Relaxed structures: P63mc AlN(11-20) on Pnnm FeAs2(010)

3 cells of AlN(11-20) on 5 of FeAs2(010), with [1-100] along [100]; the film is strained by −2.4% and −4.0% in the plane and +2.4% along its normal. The learned potential PET-MAD placed the film on the substrate, for up to three pairs of terminations. DFT then relaxed up to 6 Å on each side of the interface, with the rest of the substrate held and the rest of the film rigid, and the same atoms of each slab alone.

The interface (72 Al, 80 As, 40 Fe and 72 N atoms), relaxed in r2SCAN+rVV10:
264
Lattice="0 5.2411 0 -14.3178 0 0 0 0 56" pbc="T T F"
As -14.315 4.291 7.278
As -11.451 4.291 7.278
As -8.588 4.291 7.278
As -5.724 4.291 7.278
As -2.861 4.291 7.278
Fe -12.887 2.688 8.236
Fe -10.023 2.688 8.236
Fe -7.16 2.688 8.236
Fe -4.296 2.688 8.236
Fe -1.433 2.688 8.236
As -14.313 0.962 8.92
As -11.449 0.962 8.92
As -8.586 0.962 8.92
As -5.722 0.962 8.92
As -2.859 0.962 8.92
As -12.884 3.563 10.308
As -10.021 3.563 10.308
As -7.157 3.563 10.308
As -4.294 3.563 10.308
As -1.43 3.563 10.308
Fe -14.315 0.005 11.097
Fe -11.451 0.005 11.097
Fe -8.588 0.005 11.097
Fe -5.724 0.005 11.097
Fe -2.861 0.005 11.097
As -12.884 1.667 11.913
As -10.02 1.667 11.913
As -7.157 1.667 11.913
As -4.293 1.667 11.913
As -1.43 1.667 11.913
As -11.454 4.306 13.233
As -8.591 4.306 13.233
As -5.727 4.306 13.233
As -2.864 4.306 13.233
As 0 4.306 13.233
Fe -12.886 2.621 14.051
Fe -10.022 2.621 14.051
Fe -7.159 2.621 14.051
Fe -4.295 2.621 14.051
Fe -1.432 2.621 14.051
As -11.454 0.936 14.869
As -8.591 0.936 14.869
As -5.727 0.936 14.869
As -2.864 0.936 14.869
As 0 0.936 14.869
As -12.886 3.556 16.209
As -10.022 3.556 16.209
As -7.159 3.556 16.209
As -4.295 3.556 16.209
As -1.432 3.556 16.209
Fe -11.454 0 17.027
Fe -8.591 0 17.027
Fe -5.727 0 17.027
Fe -2.864 0 17.027
Fe 0 0 17.027
As -12.886 1.685 17.846
As -10.022 1.685 17.846
As -7.159 1.685 17.846
As -4.295 1.685 17.846
As -1.432 1.685 17.846
As -11.454 4.306 19.186
As -8.591 4.306 19.186
As -5.727 4.306 19.186
As -2.864 4.306 19.186
As 0 4.306 19.186
Fe -12.886 2.621 20.003
Fe -10.022 2.621 20.003
Fe -7.159 2.621 20.003
Fe -4.295 2.621 20.003
Fe -1.432 2.621 20.003
As -11.454 0.936 20.822
As -8.591 0.936 20.822
As -5.727 0.936 20.822
As -2.864 0.936 20.822
As 0 0.936 20.822
As -12.886 3.556 22.162
As -10.022 3.556 22.162
As -7.159 3.556 22.162
As -4.295 3.556 22.162
As -1.432 3.556 22.162
Fe -11.454 0 22.98
Fe -8.591 0 22.98
Fe -5.727 0 22.98
Fe -2.864 0 22.98
Fe 0 0 22.98
As -12.886 1.685 23.798
As -10.022 1.685 23.798
As -7.159 1.685 23.798
As -4.295 1.685 23.798
As -1.432 1.685 23.798
As -14.315 4.296 25.142
As -11.457 4.286 25.123
As -8.577 4.285 25.101
As -5.719 4.311 25.142
As -2.856 4.305 25.109
Fe -10.027 2.63 25.926
Fe -4.296 2.644 25.941
Fe -12.879 2.614 25.985
Fe -7.141 2.621 25.965
Fe -1.415 2.63 25.952
As -8.566 0.923 26.719
As -2.859 0.947 26.721
As -14.307 0.925 26.791
As -11.459 0.917 26.76
As -5.718 0.949 26.791
As -9.997 3.611 28.014
As -12.868 3.595 28.126
As -7.147 3.619 28.094
As -4.27 3.625 28.089
As -1.45 3.61 28.101
Fe -8.53 0.038 28.852
Fe -2.843 0.112 28.861
Fe -5.749 0.015 29.013
Fe -14.29 5.225 29.011
Fe -11.399 5.197 29.036
As -10.024 1.659 29.466
As -12.819 1.688 29.643
As -4.314 1.669 29.59
As -1.413 1.687 29.614
As -7.299 1.737 29.674
Al -7.277 4.571 31.222
N -12.913 2.601 31.286
N -7.866 2.78 31.27
Al -12.506 4.477 31.32
N -10.61 4.553 31.251
N -5.462 4.61 31.254
N -0.427 4.682 31.298
Al -2.379 4.814 31.251
Al -9.781 2.933 31.4
Al -0.556 2.855 31.509
Al -4.636 3.003 31.509
N -2.798 3.081 31.639
Al -9.86 0.21 32.768
N -7.946 0.163 32.786
Al -4.912 0.258 32.819
N -3.043 0.287 32.911
Al -12.187 1.926 32.917
Al -7.317 1.939 32.872
N -10.319 2.009 32.906
N -5.452 2.033 32.904
N -12.652 0.15 32.969
Al -0.176 0.225 32.985
Al -2.54 2.035 33.095
N -0.695 1.972 33.105
N -7.872 2.795 34.45
Al -7.382 4.605 34.427
N -5.501 4.666 34.44
N -12.622 2.81 34.521
Al -9.745 2.828 34.486
Al -4.992 2.87 34.526
Al -12.091 4.585 34.524
N -10.231 4.626 34.462
Al -2.59 4.632 34.509
N -0.724 4.61 34.547
N -3.138 2.87 34.613
Al -0.16 2.856 34.6
N -12.633 0.199 36.099
Al -9.727 0.21 36.074
N -7.863 0.186 36.064
Al -4.989 0.232 36.073
N -3.118 0.22 36.104
Al -0.186 0.223 36.11
Al -12.103 1.979 36.108
N -10.239 2.002 36.093
Al -7.371 1.988 36.082
N -5.513 2.018 36.102
Al -2.582 1.991 36.132
N -0.714 1.994 36.139
N -12.645 2.832 37.688
Al -9.738 2.845 37.688
N -7.873 2.832 37.688
Al -4.966 2.845 37.688
N -3.1 2.832 37.688
Al -0.193 2.845 37.688
Al -12.124 4.614 37.688
N -10.259 4.628 37.688
Al -7.351 4.614 37.688
N -5.486 4.628 37.688
Al -2.579 4.614 37.688
N -0.713 4.628 37.688
N -12.645 0.211 39.276
Al -9.738 0.225 39.276
N -7.873 0.211 39.276
Al -4.966 0.225 39.276
N -3.1 0.211 39.276
Al -0.193 0.225 39.276
Al -12.124 1.994 39.276
N -10.259 2.007 39.276
Al -7.351 1.994 39.276
N -5.486 2.007 39.276
Al -2.579 1.994 39.276
N -0.713 2.007 39.276
N -12.645 2.832 40.864
Al -9.738 2.845 40.865
N -7.873 2.832 40.864
Al -4.966 2.845 40.865
N -3.1 2.832 40.864
Al -0.193 2.845 40.865
Al -12.124 4.614 40.865
N -10.259 4.628 40.865
Al -7.351 4.614 40.865
N -5.486 4.628 40.865
Al -2.579 4.614 40.865
N -0.713 4.628 40.865
N -12.645 0.211 42.453
Al -9.738 0.225 42.453
N -7.873 0.211 42.453
Al -4.966 0.225 42.453
N -3.1 0.211 42.453
Al -0.193 0.225 42.453
Al -12.124 1.994 42.453
N -10.259 2.007 42.453
Al -7.351 1.994 42.453
N -5.486 2.007 42.453
Al -2.579 1.994 42.453
N -0.713 2.007 42.453
N -12.646 2.832 44.036
Al -9.738 2.848 44.036
N -7.874 2.832 44.036
Al -4.966 2.848 44.036
N -3.101 2.832 44.036
Al -0.193 2.848 44.036
Al -12.125 4.612 44.036
N -10.26 4.628 44.037
Al -7.352 4.612 44.036
N -5.488 4.628 44.037
Al -2.579 4.612 44.036
N -0.715 4.628 44.037
N -12.643 0.203 45.629
Al -9.738 0.233 45.608
N -7.871 0.203 45.629
Al -4.965 0.233 45.608
N -3.098 0.203 45.629
Al -0.193 0.233 45.608
Al -12.125 1.988 45.609
N -10.258 2.017 45.631
Al -7.352 1.988 45.609
N -5.485 2.017 45.631
Al -2.58 1.988 45.609
N -0.712 2.017 45.631
N -12.655 2.83 47.205
N -7.883 2.83 47.205
N -3.11 2.83 47.205
Al -9.747 2.858 47.246
Al -4.975 2.858 47.246
Al -0.202 2.858 47.246
Al -12.132 4.605 47.246
N -10.268 4.633 47.206
Al -7.36 4.605 47.246
N -5.495 4.633 47.206
Al -2.587 4.605 47.246
N -0.723 4.633 47.206
Al -9.657 0.365 48.638
Al -4.885 0.365 48.638
Al -0.112 0.365 48.638
Al -12.044 1.858 48.638
Al -7.271 1.858 48.638
Al -2.499 1.858 48.638
N -12.665 0.187 48.812
N -7.893 0.187 48.812
N -3.12 0.187 48.812
N -10.279 2.036 48.814
N -5.507 2.036 48.814
N -0.734 2.036 48.814

The strained slab of P63mc AlN(11-20) alone (72 Al and 72 N atoms), relaxed in r2SCAN+rVV10:
144
Lattice="0 5.2411 0 -14.3178 0 0 0 0 30.72" pbc="T T F"
N -12.639 2.825 6.602
N -7.866 2.825 6.602
N -3.094 2.825 6.602
N -10.253 4.677 6.602
N -5.48 4.677 6.602
N -0.707 4.677 6.602
Al -9.634 3 6.773
Al -4.861 3 6.773
Al -0.088 3 6.773
Al -12.02 4.502 6.773
Al -7.247 4.502 6.773
Al -2.475 4.502 6.773
N -12.631 0.227 8.217
N -7.859 0.227 8.217
N -3.086 0.227 8.217
Al -9.723 0.258 8.173
Al -4.95 0.258 8.173
Al -0.178 0.258 8.173
Al -12.109 2.002 8.173
N -10.245 2.034 8.217
Al -7.337 2.002 8.173
N -5.472 2.034 8.217
Al -2.564 2.002 8.173
N -0.7 2.034 8.217
N -12.62 2.841 9.794
N -7.848 2.841 9.794
N -3.075 2.841 9.794
Al -9.715 2.874 9.811
Al -4.942 2.874 9.811
Al -0.17 2.874 9.811
Al -12.101 4.627 9.811
Al -7.329 4.627 9.811
Al -2.556 4.627 9.811
N -10.234 4.66 9.794
N -5.462 4.66 9.794
N -0.689 4.66 9.794
N -12.623 0.23 11.391
Al -9.716 0.247 11.386
N -7.85 0.23 11.391
Al -4.944 0.247 11.386
N -3.078 0.23 11.391
Al -0.171 0.247 11.386
Al -12.103 2.013 11.386
N -10.237 2.03 11.391
Al -7.33 2.013 11.386
N -5.464 2.03 11.391
Al -2.558 2.013 11.386
N -0.691 2.03 11.391
N -12.621 2.852 12.977
Al -9.714 2.866 12.977
N -7.849 2.852 12.977
Al -4.942 2.866 12.977
N -3.076 2.852 12.977
Al -0.169 2.866 12.977
Al -12.1 4.635 12.977
N -10.235 4.648 12.977
Al -7.328 4.635 12.977
N -5.462 4.648 12.977
Al -2.555 4.635 12.977
N -0.689 4.648 12.977
N -12.621 0.232 14.565
Al -9.714 0.246 14.566
N -7.849 0.232 14.565
Al -4.942 0.246 14.566
N -3.076 0.232 14.565
Al -0.169 0.246 14.566
Al -12.1 2.014 14.566
N -10.235 2.028 14.566
Al -7.328 2.014 14.566
N -5.462 2.028 14.566
Al -2.555 2.014 14.566
N -0.689 2.028 14.566
N -12.621 2.852 16.154
Al -9.714 2.866 16.154
N -7.849 2.852 16.154
Al -4.942 2.866 16.154
N -3.076 2.852 16.154
Al -0.169 2.866 16.154
Al -12.1 4.635 16.154
N -10.235 4.648 16.154
Al -7.328 4.635 16.154
N -5.462 4.648 16.154
Al -2.555 4.635 16.154
N -0.689 4.648 16.154
N -12.621 0.232 17.742
Al -9.714 0.246 17.743
N -7.849 0.232 17.742
Al -4.942 0.246 17.743
N -3.076 0.232 17.742
Al -0.169 0.246 17.743
Al -12.1 2.014 17.743
N -10.235 2.028 17.743
Al -7.328 2.014 17.743
N -5.462 2.028 17.743
Al -2.555 2.014 17.743
N -0.689 2.028 17.743
N -12.622 2.853 19.325
Al -9.714 2.868 19.326
N -7.85 2.853 19.325
Al -4.942 2.868 19.326
N -3.077 2.853 19.325
Al -0.169 2.868 19.326
Al -12.101 4.633 19.326
N -10.236 4.648 19.326
Al -7.328 4.633 19.326
N -5.464 4.648 19.326
Al -2.556 4.633 19.326
N -0.691 4.648 19.326
N -12.62 0.224 20.919
N -7.847 0.224 20.919
N -3.074 0.224 20.919
Al -9.714 0.254 20.897
Al -4.942 0.254 20.897
Al -0.169 0.254 20.897
Al -12.101 2.008 20.898
N -10.234 2.038 20.92
Al -7.328 2.008 20.898
N -5.461 2.038 20.92
Al -2.556 2.008 20.898
N -0.689 2.038 20.92
N -12.631 2.85 22.495
Al -9.724 2.879 22.535
N -7.859 2.85 22.495
Al -4.951 2.879 22.535
N -3.086 2.85 22.495
Al -0.178 2.879 22.535
Al -12.108 4.625 22.535
Al -7.336 4.625 22.535
Al -2.563 4.625 22.535
N -10.244 4.654 22.496
N -5.472 4.654 22.496
N -0.699 4.654 22.496
Al -9.633 0.386 23.927
Al -4.861 0.386 23.927
Al -0.088 0.386 23.927
Al -12.02 1.879 23.927
Al -7.247 1.879 23.927
Al -2.475 1.879 23.927
N -12.641 0.207 24.102
N -7.869 0.207 24.102
N -3.096 0.207 24.102
N -10.255 2.057 24.103
N -5.483 2.057 24.103
N -0.71 2.057 24.103
